Relaxed structures from a DFT study of these cases:
- an O vacancy with added N near the interface of amorphous HfO2 on amorphous In2O3
- an O vacancy near the interface of amorphous HfO2 on amorphous In2O3

They can include metastable forms and reference structures, such as a clean host or a free molecule. Learned potentials proposed many of the starting structures, and made any amorphous part.

A periodic cell (Hf40In52NO157, charge +2, net moment 3 μB), relaxed in r2SCAN:
250
Lattice="11 0 0 0 11 0 0 0 26.2338" pbc="T T T"
O 10.875 9.465 0.025
Hf 7.71 8.133 0.198
Hf 5.57 5.462 0.326
O 9.516 7.151 0.298
O 5.839 9.47 0.26
O 10.969 4.537 0.45
In 1.837 5.607 0.479
In 9.79 0.188 0.609
O 1.068 0.773 0.564
O 3.88 6.426 0.575
O 7.719 0.868 0.729
O 2.699 3.629 0.985
O 2.713 9.547 1.192
In 0.746 2.797 1.281
In 5.743 0.333 1.39
In 4.373 8.284 1.414
O 3.782 1.227 1.588
O 6.48 7.209 1.663
O 8.633 9.352 1.673
O 9.895 1.939 1.864
In 10.645 8.349 1.902
In 7.929 2.857 2.028
O 5.569 4.587 2.106
O 1.45 7.157 2.094
In 2.126 0.134 2.459
O 6.106 2.003 2.645
In 4.183 3.034 2.693
O 1.068 5.03 2.875
O 8.248 4.731 2.987
O 0.201 10.18 3.075
O 1.384 2.018 3.223
O 5.606 10.147 3.23
In 7.459 9.145 3.343
In 6.499 5.919 3.442
O 4.252 7.513 3.414
In 10.12 5.37 3.579
O 10.013 7.483 3.748
In 10.301 1.43 3.886
In 2.448 6.449 3.868
O 8.265 2.006 4.093
O 3.501 4.484 4.171
O 7.152 7.544 4.527
O 2.66 10.563 4.505
In 6.344 0.939 4.563
O 4.34 1.975 4.646
O 10.466 3.464 4.632
In 1.581 3.623 4.649
In 4.236 9.062 4.872
O 7.883 10.42 4.93
In 0.781 9.583 5.05
O 2.244 8.053 5.313
O 6.418 4.972 5.394
In 8.293 3.575 5.504
O 1.308 5.577 5.593
O 10.701 0.479 5.678
O 9.239 5.479 5.654
In 8.948 7.511 5.678
In 4.802 3.679 5.819
In 3.186 0.86 6.136
O 6.687 2.36 6.224
O 5.088 10.673 6.182
O 1.814 2.559 6.432
O 10.353 8.89 6.479
O 4.616 7.893 6.66
In 8.98 10.554 6.652
In 10.763 4.947 7.01
In 2.633 6.722 7.037
In 6.024 6.309 7.101
O 4.185 5.17 7.23
O 7.559 7.856 7.211
O 9.635 3.095 7.364
In 0.318 1.562 7.525
O 4.196 2.306 7.47
O 1.867 10.879 7.6
In 5.977 1.3 7.854
In 5.726 9.285 7.905
O 7.4 10.727 8.076
O 1.552 5.02 8.151
O 10.06 6.465 8.29
O 10.113 0.076 8.4
In 2.913 3.567 8.508
O 7.272 5.102 8.55
O 1.69 7.68 8.611
In 0.359 9.249 8.592
O 4.694 10.905 9.027
In 8.246 7.124 9.112
O 5.947 7.597 9.165
In 8.673 3.457 9.281
O 1.467 2.136 9.355
In 2.647 0.324 9.6
O 6.603 2.349 9.572
In 0.659 6.051 9.719
O 9.544 8.818 9.722
O 10.402 4.342 9.947
In 8.619 10.784 9.993
O 3.986 4.176 10.15
In 5.98 4.398 10.063
O 1.371 9.934 10.444
O 9.29 1.807 10.605
O 6.689 10.013 10.825
In 5.564 0.801 10.872
In 0.313 2.873 11.078
O 7.878 7.239 11.232
In 5.749 8.081 11.192
O 3.588 1.139 11.324
O 7.764 4.272 11.27
O 3.673 7.37 11.308
O 1.621 4.718 11.493
O 0.48 7.145 11.462
N 5.817 5.756 11.824
In 9.688 8.264 11.831
In 3.577 5.351 11.931
In 2.027 8.571 11.875
O 9.036 10.287 12.059
In 8.263 2.586 12.407
O 6.713 1.199 12.505
O 0.945 1.621 12.734
O 10.188 3.719 12.847
In 7.787 5.774 12.875
In 3.037 2.238 13.03
In 0.253 5.509 12.978
O 4.457 3.728 13.083
O 5.859 8.707 13.198
O 0.219 9.046 13.29
In 7.222 10.29 13.265
O 9.534 6.805 13.424
In 10.479 10.984 13.362
O 3.144 9.08 13.542
O 9.272 1.596 14
O 7.237 3.583 14.131
O 1.591 3.977 14.198
O 4.003 6.094 14.152
O 3.665 1.038 14.588
Hf 0.126 2.677 14.601
O 6.723 6.081 14.632
Hf 4.553 8.119 14.734
O 8.786 9.359 14.679
Hf 5.396 4.377 14.815
O 0.797 6.472 14.758
In 2.267 10.451 14.817
O 6.915 0.398 15.15
O 0.521 0.572 15.129
Hf 10.465 8.069 15.152
Hf 2.444 5.544 15.534
Hf 7.952 2.261 15.598
O 9.695 3.689 15.63
O 1.221 8.866 15.724
O 3.596 3.882 15.907
O 6.201 8.478 15.854
O 3.891 9.786 16.061
Hf 4.942 0.655 16.191
O 5.916 2.658 16.217
O 9.239 6.581 16.278
O 3.362 7.219 16.324
Hf 7.155 6.879 16.489
Hf 8.1 10.126 16.498
O 9.151 0.889 16.578
O 0.899 2.479 16.589
O 5.693 5.393 16.727
O 10.073 9.433 16.912
Hf 9.412 4.777 17.286
Hf 0.103 0.786 17.397
O 1.76 5.091 17.375
Hf 2.283 8.548 17.398
O 8.051 3.273 17.454
O 6.264 10.761 17.481
O 3.676 1.201 17.617
Hf 2.579 3.147 17.645
O 7.864 8.411 17.774
O 1.547 10.442 17.87
Hf 6.253 4.017 18.006
O 0.671 7.516 18.138
O 7.664 5.642 18.257
O 4.409 3.469 18.549
O 10.623 4.474 18.787
Hf 9.923 8.643 18.813
O 8.49 10.418 18.815
O 1.51 1.699 18.939
O 10.098 1.568 19.041
Hf 6.582 9.696 19.122
O 3.191 9.061 19.2
Hf 2.939 0.175 19.368
Hf 1.221 5.847 19.377
O 5.856 7.851 19.374
O 2.14 3.912 19.639
O 3.161 6.286 19.586
O 9.078 7.203 19.911
O 4.975 10.738 19.907
Hf 0.248 2.941 20.128
O 6.148 4.476 20.089
Hf 7.161 6.412 20.223
O 10.508 9.902 20.258
Hf 8.955 0.606 20.431
Hf 4.099 3.682 20.52
Hf 4.044 7.69 20.516
O 7.217 1.798 20.6
O 0.533 7.421 20.67
O 3.681 1.716 20.78
O 7.196 10.233 21.061
O 0.295 4.913 21.194
O 1.945 10.751 21.203
O 9.596 2.489 21.345
O 8.445 5.136 21.297
Hf 5.632 0.782 21.533
O 5.493 6.659 21.52
Hf 0.86 9.102 21.739
Hf 7.466 3.489 21.83
Hf 9.917 6.531 21.84
O 1.103 2.467 21.992
O 3.207 4.718 22
O 7.819 7.585 22.008
O 2.808 8.069 22.062
O 5.386 2.855 22.153
O 9.334 0.116 22.379
O 10.031 8.517 22.656
O 4.269 10.923 22.733
Hf 2.476 1.049 22.817
Hf 8.061 9.549 22.881
Hf 1.328 4.433 23.016
O 6.48 4.772 23.214
O 0.665 6.445 23.23
Hf 10.248 1.773 23.28
Hf 6.496 6.791 23.382
O 6.798 0.312 23.52
O 8.232 2.779 23.518
Hf 4.464 4.372 23.612
O 6.178 8.819 23.655
O 0.819 0.573 23.806
O 3.019 2.793 23.82
O 1.174 9.01 23.842
O 9.226 6.265 23.916
O 10.787 3.632 24.032
O 4.573 6.41 23.99
Hf 2.643 7.294 24.008
O 2.502 5.203 24.531
Hf 5.038 10.292 24.528
Hf 10.485 7.845 24.694
O 8.599 9.006 24.809
O 3.138 0.383 24.887
O 3.546 8.88 24.95
O 9.372 1.115 25.021
Hf 7.44 1.754 25.083
In 9.399 4.706 25.316
O 6.891 6.544 25.435
O 4.979 3.865 25.519
O 5.489 1.116 25.577
O 1.295 7.35 25.638
Hf 1.799 10.031 25.578
In 3.572 2.206 25.862
O 7.83 3.585 26.186

A periodic cell (Hf40In52NO157, charge +2, net moment 1 μB), relaxed in r2SCAN:
250
Lattice="11 0 0 0 11 0 0 0 26.2338" pbc="T T T"
O 10.912 9.508 0.031
Hf 5.396 5.49 0.166
O 9.533 7.198 0.296
Hf 7.751 8.216 0.251
O 5.845 9.507 0.265
O 10.953 4.592 0.486
In 9.826 0.23 0.613
O 1.11 0.857 0.555
O 3.802 6.538 0.592
O 7.731 0.889 0.746
In 1.736 5.754 0.743
O 2.731 3.719 0.988
O 2.809 9.71 1.129
In 5.738 0.38 1.396
In 0.791 2.892 1.38
In 4.354 8.356 1.464
O 3.802 1.317 1.603
O 8.688 9.414 1.723
O 9.943 1.964 1.867
O 6.587 7.489 1.872
In 10.691 8.415 1.95
In 7.97 2.83 1.986
O 5.551 4.694 1.976
O 1.449 7.344 2.188
In 2.153 0.181 2.456
O 6.116 2.08 2.643
In 4.215 3.126 2.695
O 8.332 4.717 2.87
O 1.1 4.834 2.916
O 0.224 10.247 3.145
O 1.402 1.989 3.29
In 6.626 5.883 3.308
In 7.401 9.04 3.35
O 5.615 10.201 3.256
O 4.208 7.577 3.434
In 10.179 5.329 3.539
O 9.905 7.442 3.699
In 10.323 1.382 3.884
In 2.372 6.511 3.858
O 8.286 1.953 4.068
O 3.544 4.531 4.231
In 6.378 0.94 4.538
O 2.696 10.607 4.517
O 4.36 2.002 4.659
O 10.459 3.424 4.691
In 1.604 3.625 4.672
O 7.101 7.434 4.66
In 4.226 9.113 4.87
O 7.875 10.33 4.939
In 0.853 9.657 5.121
O 6.495 4.864 5.213
O 2.269 8.088 5.399
In 8.367 3.522 5.496
O 1.357 5.6 5.625
In 9.066 7.523 5.646
O 10.652 0.464 5.72
O 9.265 5.481 5.653
In 4.851 3.708 5.823
In 3.208 0.908 6.14
O 6.721 2.359 6.212
O 5.111 10.726 6.22
O 1.786 2.566 6.5
O 10.437 8.877 6.509
In 6.256 6.492 6.591
O 4.686 7.945 6.629
In 8.952 10.464 6.679
In 10.781 4.962 7.02
In 2.727 6.721 7.071
O 7.686 8 7.198
O 4.53 5.279 7.317
O 9.647 3.1 7.386
In 0.257 1.514 7.521
O 4.203 2.393 7.48
O 1.889 10.877 7.578
In 5.973 1.307 7.813
In 5.743 9.318 7.913
O 1.612 5.012 8.144
O 7.407 10.761 8.12
O 7.414 5.216 8.323
O 10.131 6.516 8.317
O 10.118 0.005 8.434
In 2.738 3.39 8.557
In 0.348 9.141 8.608
O 1.775 7.638 8.674
O 4.708 10.949 9.032
In 8.251 7.142 9.104
In 8.572 3.501 9.228
O 6.029 7.665 9.193
In 5.638 4.724 9.272
O 1.355 2.024 9.405
O 6.513 2.57 9.43
In 2.644 0.242 9.596
In 0.689 5.987 9.748
O 9.532 8.801 9.764
O 10.342 4.334 9.949
In 8.627 10.811 10.012
O 3.881 4.196 10.087
O 1.426 9.825 10.449
O 9.164 1.878 10.613
In 5.569 1.048 10.82
O 6.658 10.193 10.89
In 0.223 2.841 11.097
O 7.713 4.416 11.219
In 5.797 8.206 11.17
O 3.565 1.18 11.269
N 6.459 5.032 11.346
O 3.849 7.231 11.336
O 7.837 7.308 11.313
O 1.59 4.676 11.505
O 0.497 7.114 11.489
In 2.128 8.442 11.832
In 3.6 5.232 11.937
In 9.712 8.28 11.854
O 9.036 10.315 12.06
O 6.662 1.374 12.517
In 8.248 2.699 12.452
O 0.899 1.617 12.76
O 10.142 3.72 12.849
In 2.982 2.173 13.022
In 0.23 5.49 12.998
In 7.665 5.975 13.02
O 4.426 3.644 13.087
O 5.895 8.743 13.185
In 7.169 10.41 13.192
O 0.229 9.015 13.329
O 9.513 6.812 13.449
O 3.177 8.942 13.533
In 10.353 10.896 13.536
O 9.228 1.617 14.015
O 3.89 6.012 14.085
O 7.267 3.771 14.167
O 1.535 3.977 14.217
O 3.641 0.956 14.553
Hf 0.116 2.643 14.614
O 6.368 6.277 14.585
O 8.834 9.435 14.643
Hf 4.644 8.007 14.705
Hf 5.317 4.339 14.822
O 0.729 6.431 14.811
In 2.268 10.349 14.761
O 6.898 0.393 15.126
O 0.54 0.535 15.157
Hf 10.463 8.058 15.17
Hf 2.4 5.524 15.54
Hf 7.943 2.256 15.613
O 9.685 3.662 15.655
O 1.23 8.826 15.746
O 6.276 8.536 15.844
O 3.564 3.853 15.901
O 3.897 9.728 16.051
Hf 4.915 0.595 16.18
O 5.906 2.639 16.174
O 9.118 6.534 16.222
O 3.404 7.172 16.302
Hf 8.07 10.092 16.489
O 9.136 0.864 16.566
O 0.89 2.458 16.592
Hf 7.119 6.889 16.555
O 5.715 5.342 16.72
O 10.03 9.345 16.905
Hf 9.379 4.757 17.3
Hf 0.109 0.764 17.409
O 1.766 5.067 17.391
Hf 2.328 8.518 17.401
O 8.041 3.237 17.48
O 6.264 10.762 17.483
O 3.654 1.162 17.596
Hf 2.567 3.114 17.652
O 7.821 8.383 17.804
O 1.524 10.389 17.897
Hf 6.251 3.99 18.029
O 0.687 7.492 18.134
O 7.647 5.623 18.287
O 4.408 3.424 18.536
O 10.613 4.469 18.779
O 8.496 10.391 18.805
O 1.503 1.669 18.936
Hf 9.95 8.626 18.851
O 10.091 1.56 19.03
Hf 6.577 9.684 19.132
O 3.203 9.028 19.219
Hf 2.932 0.14 19.383
Hf 1.224 5.833 19.385
O 5.841 7.836 19.412
O 2.135 3.885 19.63
O 3.166 6.271 19.595
O 9.065 7.2 19.916
O 4.973 10.734 19.9
Hf 0.241 2.931 20.13
O 6.117 4.481 20.095
Hf 7.141 6.41 20.271
O 10.511 9.903 20.274
Hf 8.95 0.596 20.423
Hf 4.089 3.651 20.51
O 7.208 1.787 20.576
Hf 4.042 7.655 20.57
O 0.516 7.425 20.669
O 3.659 1.69 20.789
O 7.197 10.22 21.054
O 0.303 4.912 21.182
O 1.948 10.718 21.207
O 9.587 2.484 21.33
O 8.444 5.124 21.3
Hf 5.634 0.763 21.54
O 5.497 6.663 21.608
Hf 7.469 3.468 21.822
Hf 0.864 9.085 21.771
Hf 9.902 6.53 21.857
O 1.086 2.452 21.988
O 3.209 4.716 21.957
O 7.825 7.581 22.01
O 5.382 2.842 22.137
O 2.79 8.006 22.108
O 9.328 0.116 22.369
O 10.025 8.52 22.668
O 4.268 10.89 22.718
Hf 2.488 1.047 22.811
Hf 8.057 9.553 22.892
Hf 1.319 4.433 23.025
O 6.502 4.752 23.221
Hf 10.244 1.764 23.278
O 0.57 6.415 23.27
O 6.784 0.294 23.492
O 8.225 2.727 23.484
Hf 6.612 6.755 23.474
Hf 4.455 4.373 23.564
O 6.203 8.787 23.687
O 0.827 0.555 23.8
O 2.993 2.808 23.796
O 9.088 6.291 23.926
O 1.179 8.989 23.864
O 10.764 3.635 24.029
Hf 2.657 7.284 24.087
O 4.676 6.357 24.172
O 2.54 5.217 24.452
Hf 5.055 10.286 24.535
Hf 10.481 7.862 24.719
O 3.16 0.421 24.848
O 8.612 9.05 24.825
O 3.552 8.9 24.947
O 9.368 1.089 25.006
Hf 7.443 1.756 25.084
In 9.414 4.737 25.335
O 4.969 3.812 25.458
O 5.5 1.112 25.571
O 6.888 6.581 25.584
O 1.277 7.318 25.642
Hf 1.81 10.096 25.567
In 3.531 2.228 25.87
O 7.879 3.545 26.137

A periodic cell (Hf40In52NO157, charge +3, net moment 2 μB), relaxed in r2SCAN:
250
Lattice="11 0 0 0 11 0 0 0 26.2338" pbc="T T T"
O 10.919 9.514 0.03
Hf 5.386 5.509 0.142
Hf 7.752 8.235 0.239
O 9.535 7.211 0.298
O 5.851 9.515 0.265
O 1.118 0.86 0.549
O 10.943 4.608 0.504
In 9.824 0.23 0.603
O 3.799 6.554 0.608
O 7.728 0.898 0.743
In 1.734 5.765 0.745
O 2.729 3.727 0.974
O 2.817 9.714 1.128
In 5.735 0.391 1.385
In 0.792 2.892 1.36
In 4.363 8.368 1.476
O 3.802 1.324 1.588
O 8.694 9.431 1.716
O 9.95 1.964 1.852
O 6.597 7.509 1.875
In 10.686 8.421 1.944
In 7.973 2.819 1.969
O 5.558 4.706 1.951
O 1.443 7.357 2.197
In 2.158 0.185 2.447
O 6.11 2.096 2.643
In 4.21 3.145 2.652
O 8.332 4.678 2.924
O 1.112 4.846 2.91
O 0.221 10.251 3.146
O 5.614 10.209 3.247
O 1.407 1.991 3.283
In 6.638 5.888 3.275
In 7.404 9.05 3.335
In 10.192 5.337 3.515
O 4.22 7.593 3.456
O 9.884 7.441 3.694
In 10.336 1.367 3.862
In 2.383 6.519 3.85
O 8.294 1.909 4.042
O 3.539 4.545 4.194
In 6.373 0.938 4.516
O 2.69 10.6 4.506
O 4.334 2.014 4.632
O 7.091 7.443 4.648
O 10.464 3.419 4.665
In 1.605 3.629 4.653
In 4.232 9.137 4.884
O 7.849 10.305 4.954
In 0.85 9.643 5.115
O 6.498 4.877 5.184
In 8.364 3.523 5.413
O 2.271 8.086 5.404
O 1.357 5.593 5.624
In 9.049 7.507 5.648
O 10.64 0.438 5.707
In 4.851 3.719 5.744
O 9.262 5.468 5.654
In 3.209 0.923 6.104
O 6.73 2.371 6.191
O 5.11 10.788 6.195
O 1.793 2.565 6.5
In 6.207 6.545 6.495
O 10.422 8.857 6.509
O 4.676 8.016 6.678
In 8.941 10.451 6.669
In 10.768 4.949 7.009
In 2.691 6.725 7.064
O 4.527 5.324 7.208
O 7.672 7.897 7.235
O 9.672 3.042 7.333
In 0.245 1.456 7.495
O 4.273 2.512 7.506
O 1.907 10.919 7.535
In 5.95 1.228 7.727
In 5.762 9.243 8.047
O 1.577 5.003 8.148
O 7.388 10.704 8.121
O 10.126 6.524 8.321
O 7.415 5.059 8.417
O 10.091 10.95 8.446
In 2.626 3.32 8.502
In 0.243 9.031 8.628
O 1.759 7.622 8.68
In 5.537 4.41 8.952
O 4.662 10.904 8.991
In 8.572 3.369 9.125
In 8.222 7.009 9.158
O 6.071 7.57 9.276
O 1.272 1.99 9.408
O 6.531 2.442 9.398
In 2.575 0.197 9.566
In 0.665 5.973 9.756
O 9.457 8.735 9.814
O 10.261 4.32 9.897
O 3.834 4.147 9.979
In 8.588 10.73 10.022
O 1.357 9.793 10.42
O 9.123 1.862 10.623
In 5.518 0.863 10.764
O 6.641 10.035 10.852
In 0.162 2.892 11.078
O 3.522 1.12 11.235
N 6.119 5.024 11.171
In 5.873 7.984 11.282
O 7.196 4.429 11.416
O 7.928 7.051 11.435
O 3.808 7.213 11.384
O 1.565 4.648 11.48
O 0.499 7.113 11.489
In 3.624 5.204 11.811
In 9.702 8.266 11.905
In 2.098 8.475 11.852
O 8.986 10.303 12.103
In 8.166 2.549 12.425
O 6.578 1.251 12.46
O 9.748 4.116 12.739
O 0.852 1.838 12.774
In 2.986 2.174 12.962
In 0.342 5.538 13.043
O 4.367 3.702 13.068
In 8.17 5.617 13.16
O 5.878 8.684 13.226
In 7.116 10.337 13.219
O 0.285 9.095 13.325
O 3.177 9.021 13.511
O 9.694 6.937 13.575
In 10.274 10.878 13.632
O 9.291 1.696 13.993
O 7.21 3.562 14.107
O 4.08 6.063 14.222
O 1.447 4.076 14.27
O 3.638 1.013 14.536
O 6.765 6.055 14.572
Hf 0.127 2.668 14.715
O 8.876 9.438 14.707
Hf 5.354 4.366 14.81
O 0.912 6.56 14.792
Hf 4.564 8.103 14.766
In 2.268 10.403 14.756
O 6.931 0.41 15.111
O 0.555 0.577 15.149
Hf 10.543 8.072 15.228
Hf 7.941 2.281 15.635
O 9.654 3.726 15.641
Hf 2.484 5.563 15.591
O 6.246 8.466 15.829
O 1.273 8.906 15.793
O 3.576 3.847 15.887
O 3.924 9.788 16.02
Hf 4.918 0.652 16.178
O 5.915 2.661 16.212
O 9.266 6.582 16.296
O 3.399 7.235 16.374
O 9.164 0.91 16.549
Hf 7.184 6.876 16.483
Hf 8.102 10.141 16.521
O 0.869 2.465 16.621
O 5.708 5.391 16.687
O 10.11 9.511 16.973
Hf 9.398 4.783 17.339
Hf 0.106 0.726 17.446
O 1.782 5.083 17.401
O 6.259 10.76 17.448
O 8.041 3.266 17.492
Hf 2.311 8.538 17.476
O 3.659 1.195 17.593
Hf 2.574 3.126 17.666
O 7.875 8.41 17.756
O 1.572 10.417 17.942
Hf 6.245 4.034 18.013
O 0.673 7.512 18.146
O 7.654 5.655 18.256
O 4.408 3.461 18.536
O 10.633 4.471 18.798
O 8.467 10.432 18.806
O 1.516 1.689 18.945
Hf 9.935 8.643 18.851
O 10.104 1.555 19.04
Hf 6.566 9.708 19.126
O 3.244 9.058 19.255
Hf 2.954 0.17 19.409
Hf 1.232 5.842 19.411
O 5.866 7.86 19.428
O 2.146 3.902 19.643
O 3.166 6.306 19.586
O 9.072 7.199 19.912
O 5.002 10.799 19.879
Hf 0.255 2.934 20.145
O 6.132 4.502 20.082
Hf 7.152 6.425 20.269
O 10.498 9.907 20.273
Hf 8.945 0.613 20.435
Hf 4.102 3.67 20.516
O 7.217 1.804 20.586
Hf 4.058 7.661 20.591
O 0.529 7.43 20.684
O 3.659 1.714 20.807
O 7.197 10.23 21.055
O 0.314 4.919 21.194
O 1.946 10.732 21.209
O 9.595 2.494 21.334
O 8.453 5.136 21.3
Hf 5.648 0.783 21.551
O 5.51 6.662 21.616
Hf 7.482 3.484 21.827
Hf 0.868 9.096 21.777
Hf 9.908 6.539 21.864
O 1.091 2.461 21.999
O 3.219 4.737 21.957
O 7.835 7.592 22.007
O 5.393 2.863 22.137
O 2.797 8.013 22.116
O 9.334 0.125 22.373
O 10.031 8.529 22.67
O 4.274 10.889 22.707
Hf 2.494 1.054 22.814
Hf 8.063 9.562 22.889
Hf 1.327 4.44 23.036
O 6.516 4.759 23.231
Hf 10.252 1.772 23.283
O 0.566 6.418 23.285
O 6.787 0.307 23.485
O 8.237 2.74 23.486
Hf 6.635 6.759 23.477
Hf 4.466 4.383 23.563
O 6.216 8.791 23.693
O 0.832 0.559 23.803
O 3 2.819 23.791
O 9.08 6.302 23.926
O 1.186 8.994 23.865
O 10.776 3.64 24.044
Hf 2.665 7.292 24.094
O 4.693 6.361 24.19
O 2.551 5.227 24.458
Hf 5.059 10.29 24.528
Hf 10.487 7.872 24.722
O 3.166 0.425 24.839
O 8.623 9.067 24.824
O 3.56 8.906 24.947
O 9.368 1.095 25.005
Hf 7.445 1.767 25.079
In 9.416 4.745 25.333
O 4.974 3.816 25.454
O 5.503 1.118 25.562
O 6.898 6.591 25.591
O 1.284 7.331 25.648
Hf 1.817 10.102 25.565
In 3.535 2.234 25.856
O 7.886 3.551 26.136

A periodic cell (Hf40In52NO157, charge +2, net moment 1 μB), relaxed in r2SCAN:
250
Lattice="11 0 0 0 11 0 0 0 26.2338" pbc="T T T"
O 10.914 9.51 0.031
Hf 7.732 8.19 0.214
O 5.874 9.513 0.248
Hf 5.52 5.545 0.267
O 9.537 7.177 0.277
O 10.958 4.602 0.475
O 3.848 6.524 0.546
In 9.841 0.241 0.621
O 1.098 0.845 0.57
O 7.746 0.895 0.743
In 1.782 5.725 0.662
O 2.723 3.71 0.988
O 2.829 9.697 1.144
In 5.741 0.379 1.377
In 0.784 2.901 1.383
In 4.369 8.336 1.459
O 3.797 1.306 1.588
O 6.483 7.29 1.671
O 8.691 9.37 1.674
O 9.937 1.99 1.874
In 10.729 8.363 1.913
In 7.953 2.854 2.001
O 5.557 4.661 2.045
O 1.512 7.302 2.138
In 2.16 0.168 2.466
O 6.111 2.058 2.636
In 4.206 3.103 2.681
O 1.055 4.793 2.905
O 8.211 4.672 3.12
O 0.221 10.212 3.098
O 5.609 10.159 3.195
O 1.394 1.966 3.285
In 7.463 9.144 3.302
In 6.413 5.975 3.425
O 4.29 7.47 3.434
In 10.154 5.33 3.545
O 9.999 7.436 3.71
In 2.378 6.451 3.817
In 10.32 1.401 3.892
O 8.281 1.933 4.041
O 3.525 4.513 4.185
In 6.359 0.934 4.522
O 7.129 7.567 4.517
O 2.714 10.538 4.496
O 4.35 1.988 4.634
In 1.597 3.599 4.649
O 10.447 3.425 4.733
In 4.263 9.031 4.872
O 7.9 10.393 4.902
In 0.836 9.581 5.051
In 8.254 3.621 5.318
O 2.271 8.036 5.328
O 6.377 5.014 5.373
O 1.329 5.566 5.6
In 8.961 7.506 5.606
O 10.743 0.458 5.691
O 9.229 5.475 5.653
In 4.8 3.692 5.814
In 3.229 0.857 6.104
O 5.144 10.688 6.148
O 6.712 2.408 6.163
O 1.865 2.56 6.46
O 10.383 8.861 6.457
In 9.021 10.536 6.604
O 4.642 7.907 6.677
In 10.77 4.881 6.942
In 2.631 6.691 7.027
In 6.044 6.327 7.055
O 7.617 7.835 7.177
O 4.205 5.163 7.295
O 9.732 3.027 7.418
In 0.353 1.526 7.52
O 4.251 2.306 7.47
O 1.908 10.857 7.551
In 6.027 1.265 7.751
In 5.817 9.274 7.877
O 7.462 10.731 8.003
O 1.52 4.952 8.181
O 10.091 6.401 8.26
O 10.158 0.015 8.401
In 2.895 3.51 8.47
O 7.31 5.042 8.535
O 1.667 7.623 8.6
In 0.325 9.166 8.552
O 4.731 10.883 8.952
In 8.296 7.043 9.062
O 6.045 7.543 9.108
In 8.695 3.386 9.214
O 1.482 2.088 9.387
In 2.663 0.229 9.531
O 6.674 2.292 9.497
In 0.621 6.004 9.723
O 9.535 8.739 9.748
In 5.957 4.289 9.907
In 8.711 10.764 9.977
O 10.249 4.383 10.106
O 4.019 3.994 10.186
O 1.296 9.929 10.396
O 9.282 1.801 10.631
O 6.805 10.023 10.602
In 5.62 0.734 10.78
O 3.451 7.65 10.837
In 0.271 2.845 11.081
In 6.061 8.124 11.105
O 3.629 0.868 11.297
O 7.904 7.044 11.253
O 7.365 4.253 11.44
O 1.536 4.655 11.457
N 4.323 6.861 11.486
O 0.435 7.095 11.494
In 9.629 8.213 11.857
In 1.854 8.639 11.9
In 3.484 4.959 12.028
O 9.014 10.249 12.098
In 8.217 2.571 12.403
O 6.683 1.168 12.477
O 0.948 1.642 12.754
O 10.075 3.739 12.884
In 3.072 1.908 12.979
In 0.216 5.493 13.008
In 7.851 5.62 12.957
O 4.463 3.423 13.088
O 5.886 8.832 13.052
O 0.203 9.009 13.332
In 7.228 10.352 13.376
O 9.488 6.797 13.476
O 3.137 8.842 13.523
In 10.373 10.895 13.545
O 9.244 1.595 14.028
O 3.854 5.783 14.071
O 7.272 3.643 14.227
O 1.493 4.037 14.206
O 6.346 6.163 14.297
Hf 4.684 7.717 14.364
O 3.749 0.824 14.571
Hf 0.132 2.659 14.614
O 8.824 9.427 14.725
Hf 5.296 4.222 14.82
O 0.722 6.444 14.835
In 2.324 10.283 14.827
O 0.604 0.544 15.141
O 6.951 0.405 15.221
Hf 10.438 8.022 15.234
Hf 2.378 5.509 15.562
Hf 7.968 2.259 15.66
O 9.703 3.659 15.694
O 5.991 8.395 15.657
O 1.186 8.857 15.796
O 3.548 3.803 15.909
O 3.384 7.222 16.121
O 5.909 2.632 16.242
O 9.085 6.529 16.181
Hf 4.92 0.592 16.295
Hf 7.068 6.927 16.433
O 3.723 9.909 16.413
O 9.237 0.875 16.616
O 0.942 2.492 16.58
O 5.737 5.347 16.602
Hf 8.157 10.143 16.6
O 9.97 9.152 16.989
Hf 9.365 4.797 17.308
O 1.826 5.089 17.43
Hf 2.432 8.557 17.37
Hf 0.17 0.84 17.46
O 8.049 3.261 17.517
O 6.325 10.829 17.541
O 3.673 1.252 17.693
Hf 2.596 3.13 17.695
O 7.522 8.431 17.653
Hf 6.257 4.047 18.012
O 0.786 7.459 18.123
O 1.385 10.336 18.061
O 7.609 5.689 18.234
O 4.414 3.557 18.549
O 10.629 4.509 18.767
O 8.572 10.307 18.839
O 1.507 1.7 18.957
Hf 10.233 8.658 18.985
O 10.096 1.599 19.051
O 3.207 9.029 19.249
Hf 6.601 9.685 19.157
Hf 2.94 0.148 19.417
Hf 1.27 5.853 19.378
O 5.837 7.876 19.475
O 3.214 6.261 19.627
O 2.146 3.903 19.668
O 9.076 7.304 19.847
O 4.983 10.742 19.917
Hf 0.243 2.981 20.149
O 6.175 4.503 20.087
Hf 7.172 6.447 20.238
Hf 8.973 0.607 20.445
O 10.569 10.02 20.404
Hf 4.12 3.714 20.535
O 7.236 1.821 20.591
O 0.505 7.549 20.611
Hf 4.055 7.674 20.592
O 3.696 1.738 20.776
O 7.223 10.268 21.063
O 0.315 4.983 21.174
O 2.008 10.762 21.244
O 9.602 2.528 21.348
O 8.477 5.179 21.275
Hf 5.65 0.81 21.532
O 5.521 6.643 21.578
Hf 7.497 3.515 21.822
Hf 0.914 9.15 21.837
Hf 9.921 6.591 21.852
O 1.111 2.512 21.997
O 3.23 4.756 21.992
O 7.85 7.622 21.987
O 5.407 2.888 22.14
O 2.805 8.057 22.122
O 9.309 0.183 22.407
O 10.047 8.57 22.682
O 4.294 10.958 22.736
Hf 2.512 1.106 22.833
Hf 8.072 9.596 22.904
Hf 1.342 4.491 23.026
O 6.524 4.786 23.219
O 0.645 6.496 23.215
Hf 10.263 1.82 23.292
Hf 6.587 6.799 23.416
O 6.811 0.332 23.523
O 8.242 2.788 23.506
Hf 4.488 4.418 23.609
O 6.202 8.833 23.653
O 0.838 0.595 23.782
O 3.036 2.849 23.818
O 9.186 6.316 23.89
O 1.2 9.039 23.896
O 10.786 3.694 24.023
O 4.657 6.426 24.09
Hf 2.679 7.316 24.095
O 2.534 5.247 24.497
Hf 5.068 10.322 24.537
Hf 10.498 7.893 24.718
O 8.615 9.058 24.823
O 3.164 0.454 24.867
O 9.4 1.15 25.029
O 3.571 8.935 24.955
Hf 7.466 1.789 25.092
In 9.415 4.782 25.334
O 5.001 3.897 25.508
O 6.95 6.565 25.467
O 5.512 1.157 25.575
O 1.283 7.34 25.64
Hf 1.831 10.121 25.598
In 3.575 2.271 25.872
O 7.879 3.599 26.177
